Relaxed surfaces of La2O2Te (I4/mmm)

Miller indices refer to the conventional cell with roughly a = 4.1 Å, c = 13.1 Å. A slab's termination, or an adsorbate's site, needn't be the most stable one. Unless it was free, the lattice is the bulk crystal's, which may come from another functional.

A (001) slab (8 La, 8 O and 4 Te atoms), relaxed in r2SCAN+rVV10:
20
Lattice="5.8202 0 0 0 5.8202 0 0 0 28.6993" pbc="T T F"
Te 0 0 8.126
La 2.91 0 9.896
La 0 2.91 9.896
O 1.491 1.491 11.088
O 4.329 1.491 11.088
O 1.491 4.329 11.088
O 4.329 4.329 11.088
La 0 0 12.203
La 2.91 2.91 12.355
Te 2.91 0 14.35
Te 0 2.91 14.35
La 0 0 16.344
La 2.91 2.91 16.496
O 1.419 1.419 17.612
O 4.401 1.419 17.612
O 1.419 4.401 17.612
O 4.401 4.401 17.612
La 2.91 0 18.803
La 0 2.91 18.803
Te 2.91 2.91 20.573

A (103) slab (10 La, 10 O and 5 Te atoms), relaxed in r2SCAN+rVV10:
25
Lattice="4.1155 0 0 -2.0578 8.9859 0 0 0 29.0976" pbc="T T F"
O 2.058 2.307 7.898
La 2.058 0.039 8.589
La 0 3.177 8.604
Te 2.058 6.201 8.584
O 0 0.934 9.322
O 0 8.564 10.851
Te 2.058 3.326 11.522
La 0 6.24 11.455
La 0 0.42 11.682
O 2.058 7.129 12.317
O 0 5.698 13.798
Te 2.058 0.504 14.549
La 0 3.431 14.485
La 2.058 6.563 14.613
O 2.058 4.295 15.299
O 0 2.864 16.781
La 0 0.587 17.415
La 2.058 3.753 17.642
Te 0 6.667 17.575
O 2.058 1.429 18.246
O 0 0.073 19.776
La 2.058 0.969 20.509
Te 0 3.793 20.514
La 2.058 6.817 20.493
O 0 7.686 21.2

A (215) slab (14 La, 14 O and 7 Te atoms), relaxed in r2SCAN+rVV10:
35
Lattice="9.2026 0 0 -4.6013 7.988 0 0 0 25.5461" pbc="T T F"
O 2.708 5.919 7.95
La 4.344 4.454 8.096
Te 1.95 2.151 8.315
O 5.343 6.284 8.692
La 3.747 7.935 8.758
La 0.929 5.44 9.371
O -0.772 6.86 9.501
Te 7.223 3.129 9.572
O 1.891 7.472 10.154
La 4.574 0.923 10.259
La -2.694 6.454 10.7
O -4.583 7.983 10.882
Te 3.657 4.285 11.312
O 2.758 0.501 11.671
La 0.952 2.032 11.677
O 5.518 1.02 12.442
La 2.788 7.532 12.352
Te 0 5.301 12.773
O -0.917 1.594 13.105
La 6.415 3.07 13.194
La 3.649 0.582 13.869
O 1.844 2.112 13.875
Te 5.545 6.317 14.234
O 4.583 2.619 14.664
La 2.694 4.147 14.846
La 0.027 1.691 15.287
O 7.312 3.13 15.392
O 0.772 3.741 16.045
Te 1.979 7.473 15.974
La -0.929 5.162 16.175
La 5.456 2.667 16.788
O 3.86 4.318 16.854
Te 2.651 0.463 17.231
La 4.859 6.148 17.45
O 6.495 4.683 17.596

A (101) slab (16 La, 16 O and 8 Te atoms), relaxed in r2SCAN+rVV10:
40
Lattice="7.1488 0 0 2.3693 7.8827 0 0 0 31.3409" pbc="T T F"
Te 6.966 0.019 8.088
O 4.83 4.958 8.847
O 3.497 1.12 8.902
La 6.268 6.776 9.044
La 5.11 2.685 9.182
La 1.81 1.541 10.424
La 3.112 5.565 10.36
O 3.493 3.239 10.746
O 4.772 7.169 10.785
Te 7.198 4.331 11.412
Te 5.895 0.417 11.923
O 2.365 1.424 12.749
O 3.579 5.391 12.714
La 4.039 3.083 13.059
La 5.267 7.019 13.098
La 0.696 1.926 14.349
La 1.898 5.892 14.313
O 2.375 3.588 14.669
O 3.577 7.519 14.708
Te 6.006 4.637 15.512
Te 4.738 0.729 15.829
O 2.387 5.73 16.633
O 1.22 1.778 16.672
La 2.898 3.44 16.992
La 4.066 7.357 17.028
La 7.846 6.229 18.243
La 6.705 2.283 18.282
O 1.23 3.941 18.592
O 2.385 7.858 18.627
Te 4.849 4.949 19.418
Te 3.546 1.035 19.929
O 7.251 2.126 20.595
O 8.341 6.08 20.555
La 1.785 3.824 20.917
La 2.852 7.683 20.981
La 5.634 2.68 22.159
La 6.845 6.472 22.297
O 7.247 4.245 22.439
O 5.914 0.407 22.494
Te 3.778 5.346 23.253

A (219) slab (18 La, 18 O and 9 Te atoms), relaxed in r2SCAN+rVV10:
45
Lattice="9.2026 0 0 -2.7608 10.5467 0 0 0 25.3257" pbc="T T F"
Te 1.898 2.7 8.043
O -0.99 7.759 7.953
La -0.036 9.926 8.131
La 0.731 6.4 8.434
O 1.669 8.399 8.429
O 4.762 9.325 8.971
La 8.376 0.953 9.223
Te 7.358 4.315 9.301
La 6.388 7.805 9.382
O -1.796 9.94 9.591
O 3.74 0.155 10.04
La 4.574 2.431 10.284
La 2.866 9.222 10.299
Te 3.597 5.824 10.402
O 6.445 0.939 10.57
O 0.025 1.548 11.279
La 0.923 3.751 11.426
Te -0.053 7.235 11.548
La 1.906 0.123 11.662
O 2.786 2.31 11.817
O 5.507 3.061 12.368
La 6.472 5.217 12.594
La 7.332 1.581 12.732
Te 5.522 8.672 12.663
O -0.906 3.737 12.958
O 1.815 4.488 13.509
La 2.695 6.674 13.663
Te 1.893 10.109 13.778
La 3.679 3.047 13.9
O 4.576 5.25 14.046
O 7.359 5.859 14.756
Te 1.005 0.973 14.923
La 0.027 4.367 15.042
La -1.026 8.122 15.027
O 0.861 6.643 15.286
O 3.637 7.405 15.735
La 4.655 9.54 15.944
Te 6.445 2.483 16.024
La 5.427 5.844 16.103
O 6.281 8.019 16.355
La 3.87 0.398 16.892
O 0.171 8.945 16.897
La 1.877 7.418 17.195
Te 2.704 4.098 17.282
O 2.83 9.585 17.373

A (102) slab (12 La, 12 O and 6 Te atoms), relaxed in r2SCAN+rVV10:
30
Lattice="4.1155 0 0 0 15.4368 0 0 0 25.6193" pbc="T T F"
La 0 6.864 7.952
O 2.058 7.817 8.303
Te 2.058 4.259 8.473
O 2.058 0.457 8.55
La 0 1.448 9.093
La 2.058 13.83 9.676
Te 0 11.076 10.15
O 0 7.129 10.164
O 0 14.853 10.228
La 2.058 8.214 10.654
La 0 5.008 11.357
O 2.058 6.108 11.912
Te 2.058 2.203 11.97
O 2.058 13.831 11.975
La 0 14.854 12.652
La 2.058 11.669 12.968
Te 0 8.883 13.649
O 0 12.692 13.645
O 0 4.978 13.707
La 2.058 6.078 14.262
La 0 2.872 14.965
O 2.058 11.67 15.391
Te 2.058 0.01 15.469
O 2.058 3.957 15.455
La 0 12.693 15.943
La 2.058 9.638 16.526
Te 0 6.827 17.147
O 0 10.628 17.069
O 0 3.269 17.316
La 2.058 4.222 17.668

A (112) slab (12 La, 12 O and 6 Te atoms), relaxed in r2SCAN+rVV10:
30
Lattice="5.8202 0 0 0 7.1488 0 0 0 30.6149" pbc="T T F"
La 0 4.076 8.164
Te 2.91 5.984 8.556
O 1.346 2.508 8.751
O 4.474 2.508 8.751
La 0 0.765 9.518
La 2.91 2.885 10.415
O 1.447 1.196 11.323
O 4.373 1.196 11.323
Te 0 4.807 11.34
La 2.91 6.67 12.142
La 0 1.698 13.138
O 1.455 0.013 13.974
O 4.365 0.013 13.974
Te 2.91 3.597 13.969
La 0 5.485 14.836
La 2.91 0.52 15.779
Te 0 2.408 16.646
O 1.455 5.992 16.641
O 4.365 5.992 16.641
La 2.91 4.307 17.477
La 0 6.484 18.473
Te 2.91 1.198 19.275
O 1.463 4.809 19.292
O 4.357 4.809 19.292
La 0 3.12 20.2
La 2.91 5.241 21.097
O 1.564 3.497 21.864
O 4.256 3.497 21.864
Te 0 0.021 22.059
La 2.91 1.929 22.451

A (102) slab (24 La, 24 O and 12 Te atoms), relaxed in r2SCAN+rVV10 with the first 26 atoms held:
60
Lattice="8.231 0 0 0 15.4368 0 0 0 26.085" pbc="T T F"
O 2.058 0.568 11.302
O 6.173 0.568 11.302
Te 2.058 4.427 11.302
Te 6.173 4.427 11.302
O 2.058 8.286 11.302
O 6.173 8.286 11.302
La 0 1.579 11.939
La 4.116 1.579 11.939
La 2.058 13.896 12.405
La 6.173 13.896 12.405
O 0 7.189 13.042
O 4.116 7.189 13.042
Te 0 11.048 13.042
Te 4.116 11.048 13.042
O 0 14.907 13.042
O 4.116 14.907 13.042
La 2.058 8.2 13.68
La 6.173 8.2 13.68
La 0 5.08 14.146
La 4.116 5.08 14.146
Te 2.058 2.232 14.783
Te 6.173 2.232 14.783
O 2.058 6.092 14.783
O 6.173 6.092 14.783
O 2.058 13.81 14.783
O 6.173 13.81 14.783
O 2.058 2.509 7.88
O 6.173 2.74 7.935
Te 2.058 6.31 7.953
La 0.095 3.562 8.454
La 4.021 3.562 8.454
La 2.058 0.436 9.013
La 6.173 0.556 8.999
O 0.007 1.541 9.555
O 4.109 1.541 9.555
Te 4.129 13.272 9.559
Te 8.217 13.272 9.559
O 4.128 9.457 9.692
O 8.219 9.457 9.692
La 2.058 10.381 10.118
La 6.173 10.399 10.23
La 0.046 7.343 10.644
La 4.07 7.343 10.644
La 0.046 14.753 15.441
La 4.07 14.753 15.441
La 6.173 11.697 15.855
La 2.058 11.715 15.967
O 4.128 12.639 16.393
O 8.219 12.639 16.393
O 0.007 5.118 16.53
O 4.109 5.118 16.53
Te 4.129 8.824 16.526
Te 8.217 8.824 16.526
La 6.173 6.103 17.086
La 2.058 6.223 17.072
La 0.095 3.097 17.631
La 4.021 3.097 17.631
Te 2.058 0.349 18.132
O 6.173 3.919 18.15
O 2.058 4.15 18.205
